Relaxed surfaces of B12SiC2 (Cm)

Miller indices refer to the conventional cell with roughly a = 8.9 Å, b = 5.7 Å, c = 5.5 Å, beta = 121.3°. A slab's termination, or an adsorbate's site, needn't be the most stable one. Unless it was free, the lattice is the bulk crystal's, which may come from another functional.

A (021) slab (60 B, 10 C and 5 Si atoms), relaxed in r2SCAN with the first 24 atoms held:
75
Lattice="5.7282 0 0 -2.463 8.5448 0 0 0 24.5031" pbc="T T F"
B -0.216 2.007 10.25
B 0.289 3.722 10.238
B -1.144 4.865 10.248
B 3.08 3.864 10.282
B -0.996 7.979 10.33
B -0.297 4.452 11.747
B 1.912 7.211 11.735
B 0.274 2.786 11.8
B 3.669 4.601 11.824
B 4.546 1.729 11.911
B 3.064 2.916 11.873
C -0.984 8.114 11.962
B 1.575 0.989 12.255
C 1.686 2.41 12.558
Si 0.852 5.736 12.63
B 4.399 0.184 12.686
B 2.863 5.871 12.688
B 3.369 7.586 12.675
B 0.431 7.728 12.719
B 4.546 3.298 12.768
B 1.727 2.531 14.173
B 3.354 6.65 14.238
B 2.782 8.316 14.185
B 1.02 8.465 14.261
B 2.486 5.196 6.725
B 3.159 3.686 7.018
B 3.87 2.098 7.08
B 0.922 5.481 7.051
B -0.957 8.077 7.139
C 4.246 0.671 7.309
B 0.125 4.036 7.266
B 2.039 2.521 7.358
C 4.612 3.365 7.65
Si 3.622 6.559 7.561
B 5.639 0.135 7.828
B -0.007 6.725 7.805
B 1.493 1.04 7.884
B 0.516 8.458 7.868
B 1.717 4.118 7.968
B 4.602 3.359 9.273
B 2.33 0.598 9.37
B 0.562 0.738 9.414
B -1.027 6.411 9.415
B 0.452 7.478 9.384
B 3.232 7.585 9.382
C 1.672 4.247 9.589
B 1.763 5.671 9.832
C 1.866 7.096 10.107
Si 3.518 1.882 10.172
B 1.904 5.593 14.342
B 0.402 6.783 14.289
C 4.576 3.431 14.403
B -1.076 4.846 14.717
C -0.971 6.275 14.959
Si 0.638 1.061 15.085
B 2.699 1.192 15.101
B 3.212 2.922 15.135
B 1.789 4.059 15.149
B 0.261 3.065 15.158
B 1.863 7.164 15.191
B -0.997 6.368 16.584
B 1.773 0.882 16.735
B 3.279 1.864 16.666
B 2.689 3.66 16.719
B 0.836 3.796 16.719
B 0.196 2.126 16.769
C 1.82 7.16 16.807
C 4.663 1.339 17.221
B -1.298 7.958 17.208
B 1.734 2.445 17.326
B 0.633 6.427 17.296
B 2.489 8.431 17.381
B -0.072 5.001 17.535
B 3.248 6.849 17.468
Si 3.763 4.978 17.867

A (010) slab (48 B, 8 C and 4 Si atoms), relaxed in r2SCAN:
60
Lattice="5.5097 0 0 -0.8939 7.601 0 0 0 25.0083" pbc="T T F"
B 1.013 6.285 7.198
B -0.308 7.088 7.37
B 3.555 3.13 7.545
B 2.144 0.29 7.612
B 2.542 6.375 7.925
Si 1.166 2.027 7.961
B 4.69 2.218 8.211
B 2.288 3.837 8.224
C 3.902 7.002 8.152
C 1.598 5.26 8.346
B 3.816 0.689 8.356
B 3.843 3.462 9.216
B 2.344 0.858 9.336
B 0.619 5.549 9.624
B 4.625 6.502 9.565
B 3.839 1.745 9.748
B 2.269 2.683 9.684
B 4.628 4.693 10.101
B 0.595 7.271 10.243
C 1.459 3.069 11.034
C 4.631 1.36 11.108
B 0.287 2.215 11.061
B 0.61 4.471 11.079
Si 3.359 5.929 11.055
B 1.435 6.02 11.125
B 4.575 7.559 11.109
B 4.604 4.664 12.034
B 0.577 7.257 12.051
B 3.776 1.713 12.437
B 2.275 2.667 12.397
B 0.574 5.514 12.571
B 4.583 6.468 12.611
B 2.296 0.864 12.974
B 3.779 3.457 12.958
B 3.812 0.67 13.929
B 4.637 2.219 13.883
B 2.267 3.759 13.899
C 1.429 5.16 13.901
B 2.595 6.016 13.947
Si 1.051 2.129 13.954
C 3.767 6.869 13.974
B 3.797 3.471 14.765
B 2.321 0.893 14.908
B 0.638 5.545 15.261
B 4.577 6.483 15.325
B 3.82 1.748 15.385
B 2.317 2.702 15.444
B 4.652 4.658 15.673
B 0.641 7.263 15.792
C 4.799 1.46 16.663
B 0.615 4.49 16.652
B 5.489 0.037 16.784
B 1.488 6.018 16.797
C 1.594 3.201 16.857
Si 3.474 5.827 17.048
B 0.234 2.575 17.084
B 4.452 4.091 17.396
B 0.354 6.93 17.463
B 2.893 3.287 17.638
B 4.215 2.484 17.81

A (31-1) slab (48 B, 8 C and 4 Si atoms), relaxed in r2SCAN with the first 24 atoms held:
60
Lattice="5.7282 0 0 0.2454 7.9225 0 0 0 23.5666" pbc="T T F"
B 0.589 1.707 9.69
C 1.686 5.278 10.015
C 4.559 7.372 10.251
Si 3.5 2.888 10.428
B 1.505 0.354 10.54
B 5.512 2.993 10.53
B 0.274 4.724 10.653
B 3.064 4.84 10.745
B 4.546 5.814 10.754
B 4.409 0.266 11.448
B 4.561 2.629 12.134
B 0.289 3.641 12.118
B 3.08 3.736 12.232
B 5.431 5.315 12.211
B 1.652 0.233 12.264
B 3.669 5.443 12.319
C 4.52 1.092 12.644
C 1.665 3.186 12.88
Si 0.852 6.624 13.057
B 4.585 4.09 13.169
B 2.863 6.729 13.159
B 3.109 0.538 13.283
B 0.17 0.654 13.374
B 1.652 1.627 13.383
B 5.151 5.688 6.914
B 5.834 4.183 7.089
B 2.928 4.238 7.219
B 3.508 5.865 7.224
B 1.495 0.623 7.334
B 4.335 3.095 7.253
C 1.51 3.592 7.521
C 4.324 1.69 7.591
Si 0.547 7.044 7.713
B 2.669 7.186 7.895
B 2.985 1.009 8.039
B 5.682 1.123 8.11
B 1.48 2.103 8.149
B 4.437 4.522 8.078
B 1.713 4.626 8.633
B 1.7 6.814 9.491
B 3.183 7.827 9.502
B 2.353 1.583 9.603
B 5.964 7.917 9.584
B 4.565 4.401 9.721
B 1.582 3.78 14.299
B 3.373 7.334 14.643
B 2.626 1.145 14.829
B 1.89 6.361 14.764
B 4.717 3.91 14.861
B 0.825 1.244 14.973
B 0.409 7.488 14.957
C 1.873 4.892 15.368
B 5.806 2.644 15.626
B 4.702 5.405 15.634
C 4.692 6.966 15.584
B 0.476 4.242 15.683
B 3.185 4.186 15.723
B 2.01 7.831 15.764
Si 3.836 2.328 16.11
B 3.36 0.089 16.249

A (110) slab (36 B, 6 C and 3 Si atoms), relaxed in r2SCAN with the first 17 atoms held:
45
Lattice="5.2809 0 0 -2.4079 4.9556 0 0 0 27.406" pbc="T T F"
B 3.026 1.504 11.427
B -0.653 3.972 11.419
Si 4.784 0.989 12.291
B 0.387 2.802 12.315
B 2.119 2.728 12.368
B 3.147 4.169 12.353
B -0.609 3.963 13.24
B 3.074 1.494 13.279
B -0.632 2.293 13.835
B 3.112 3.211 13.841
C 2.432 0.231 14.126
B 1.306 0.995 14.635
C 0.182 1.774 15.137
B 2.414 3.787 15.321
B 0.87 4.682 15.434
B 4.829 0.51 15.979
B 0.819 2.998 15.987
B 1.361 2.049 7.037
Si -0.887 4.537 7.579
B 0.025 2.701 7.702
B 2.622 1.29 7.759
B 4.335 1.271 7.921
B 1.605 2.504 8.714
B 5.259 0.035 8.752
B 1.586 0.785 9.274
B 0.065 1.767 9.305
C 2.249 3.701 9.583
B 1.113 4.47 10.044
C 2.39 0.272 10.569
B -0.667 2.305 10.771
B 3.079 3.19 10.882
B 3.332 0.717 16.878
Si 2.574 2.507 16.907
B -0.096 4.229 16.909
B -1.824 4.315 16.872
B 4.839 0.531 17.772
B 0.818 2.999 17.894
B 0.886 4.711 18.366
B 2.5 3.871 18.481
C 0.022 1.78 18.727
B 1.29 1.352 19.306
B 3.93 2.143 19.561
C -1.712 3.613 19.637
B 2.769 0.835 19.723
B -0.632 4.585 19.883

A (201) slab (60 B, 10 C and 5 Si atoms), relaxed in r2SCAN with the first 25 atoms held:
75
Lattice="5.6982 0 0 2.8491 8.6924 0 0 0 24.4124" pbc="T T F"
B 4.328 4.217 10.237
B 7.069 4.217 10.237
B 0 0 10.326
B 2.849 5.198 10.308
B 5.698 7.513 11.678
Si 2.849 1.937 11.779
B 1.344 3.293 11.751
B 4.354 3.293 11.751
B 1.928 4.985 11.805
B 3.77 4.985 11.805
C 2.849 8.541 11.969
B 5.698 1.28 12.217
C 5.698 2.718 12.45
B 4.728 6.245 12.515
B 6.669 6.245 12.515
B 4.22 7.954 12.646
B 7.177 7.954 12.646
B 2.849 0.243 12.717
B 2.849 3.737 12.735
B 5.698 2.558 14.087
B 1.928 0.029 14.214
B 3.77 0.029 14.214
Si 5.698 5.674 14.188
B 4.194 7.03 14.16
B 7.203 7.03 14.16
Si 5.698 3.25 6.649
B 4.228 4.493 7.127
B 7.168 4.493 7.127
B 2.849 8.683 7.149
C 2.849 1.068 7.237
B 2.849 2.478 7.182
B 4.872 6.181 7.188
B 6.524 6.181 7.188
C 2.849 3.914 7.598
B 3.844 7.436 7.664
B 7.553 7.436 7.664
B 1.513 0.509 7.814
B 4.185 0.509 7.814
B 5.698 1.537 7.815
B 5.698 4.912 8.049
B 2.849 3.775 9.26
B 4.362 8.266 9.349
B 7.035 8.266 9.349
B 0.912 1.278 9.377
B 4.786 1.278 9.377
Si 2.849 6.889 9.356
C 5.698 4.787 9.638
B 5.698 6.238 9.763
C 5.698 7.679 10.042
B 1.885 2.512 10.098
B 3.814 2.512 10.098
C 2.849 3.557 14.369
B 2.849 4.993 14.566
C 2.849 6.44 14.755
B 0.959 1.273 14.941
B 4.74 1.273 14.941
B 1.482 2.991 15.051
B 4.216 2.991 15.051
B 5.698 3.99 15.128
B 5.698 7.479 15.179
B 2.849 6.31 16.333
B 1.537 2.053 16.579
B 4.161 2.053 16.579
B 4.757 3.792 16.635
B 6.639 3.792 16.635
Si 5.698 0.65 16.672
C 5.698 7.336 16.888
B 2.009 5.005 17.129
B 3.69 5.005 17.129
C 2.849 1.496 17.197
B 2.849 0.091 17.269
B 5.698 2.551 17.258
B 4.268 6.753 17.252
B 7.128 6.753 17.252
B 2.849 7.605 17.513
